Relaxed point defects in Pt2Si (I4/mmm)

Each is one defect in a periodic cell, named by the atoms that it adds and removes. Nearby atoms may have rearranged, and its site needn't be the most stable one. Unless it was free, the lattice is the bulk crystal's, which may come from another functional.

Ca in place of one Pt atom (CaPt31Si16), relaxed in r2SCAN:
48
Lattice="0 -7.8905 -5.952 -7.8905 0 -5.952 0 7.8905 -5.952" pbc="T T T"
Pt -5.929 -3.916 -13.417
Pt -5.889 0.011 -13.367
Pt -5.889 3.934 -13.367
Pt -3.862 1.973 -13.323
Si -3.969 -3.921 -11.885
Si -3.921 -0.024 -11.885
Pt -5.914 -3.942 -10.416
Pt -1.974 -3.944 -10.416
Pt -3.945 -1.973 -10.416
Pt -5.916 -0.001 -10.416
Pt -1.976 -0.004 -10.416
Pt -3.955 1.973 -10.416
Pt -5.916 3.947 -10.416
Si -5.894 -1.997 -8.947
Si -1.996 -1.949 -8.947
Si -5.932 1.973 -8.935
Si -5.894 5.942 -8.947
Si -1.996 5.894 -8.947
Si -5.726 -5.918 -8.809
Si -2.164 1.973 -8.809
Pt -1.961 -3.916 -7.465
Pt 0 -1.889 -7.509
Pt -5.929 -0.029 -7.465
Pt -3.945 -1.973 -7.44
Pt -2.002 0.011 -7.415
Pt -4.029 1.973 -7.371
Pt 0 1.973 -7.423
Pt -2.002 3.934 -7.415
Pt -3.945 5.918 -7.44
Si 0 -3.754 -6.071
Si 0 7.699 -6.071
Si -3.921 -3.921 -5.933
Si -3.969 -0.024 -5.933
Si 0 0.014 -5.945
Si 0 3.931 -5.945
Ca 0 -5.918 -4.464
Pt -1.976 -3.942 -4.464
Pt -3.945 -1.973 -4.464
Pt 0 -1.963 -4.464
Pt -5.914 -0.004 -4.464
Pt -1.974 -0.001 -4.464
Pt -3.935 1.973 -4.464
Pt 0 1.973 -4.464
Pt 0 5.908 -4.464
Si -1.958 1.973 -2.983
Pt 0 -2.056 -1.557
Pt -1.961 -0.029 -1.513
Pt 0 1.973 -1.505

Ca in place of one Si atom (CaPt32Si15), relaxed in r2SCAN:
48
Lattice="0 -7.8905 -5.952 -7.8905 0 -5.952 0 7.8905 -5.952" pbc="T T T"
Pt -5.824 0 -16.121
Si -5.891 -1.999 -14.804
Si -5.891 1.999 -14.804
Pt -5.895 0 -13.302
Si -3.786 0 -11.904
Pt -5.895 0 -10.506
Pt -3.951 -5.907 -10.426
Pt -5.907 -3.951 -10.426
Pt -1.984 -3.94 -10.426
Pt -3.94 -1.984 -10.426
Pt -3.94 1.984 -10.426
Pt -1.984 3.94 -10.426
Pt -5.907 3.951 -10.426
Pt -3.951 5.907 -10.426
Pt 0 -2.067 -10.169
Pt -2.067 0 -10.169
Pt 0 2.067 -10.169
Si -5.891 -1.999 -9.004
Si -5.891 1.999 -9.004
Si -1.999 -1.999 -8.852
Si -1.999 1.999 -8.852
Pt -5.824 0 -7.687
Pt -3.94 -5.907 -7.43
Pt -1.984 -3.951 -7.43
Pt -5.907 -3.94 -7.43
Pt -3.951 -1.984 -7.43
Pt 0 -1.995 -7.35
Pt -1.995 0 -7.35
Pt -3.951 1.984 -7.43
Pt 0 1.995 -7.35
Pt -5.907 3.94 -7.43
Pt -1.984 3.951 -7.43
Pt -3.94 5.907 -7.43
Si 0 -4.104 -5.952
Si -3.945 -3.945 -5.952
Si -4.104 0 -5.952
Si 0 0 -5.952
Si -3.945 3.945 -5.952
Si 0 4.104 -5.952
Pt 0 -1.995 -4.554
Pt -1.995 0 -4.554
Pt 0 1.995 -4.554
Si -1.999 -1.999 -3.052
Si -1.999 1.999 -3.052
Pt 0 -2.067 -1.735
Pt -2.067 0 -1.735
Pt 0 2.067 -1.735
Ca 0 0 0
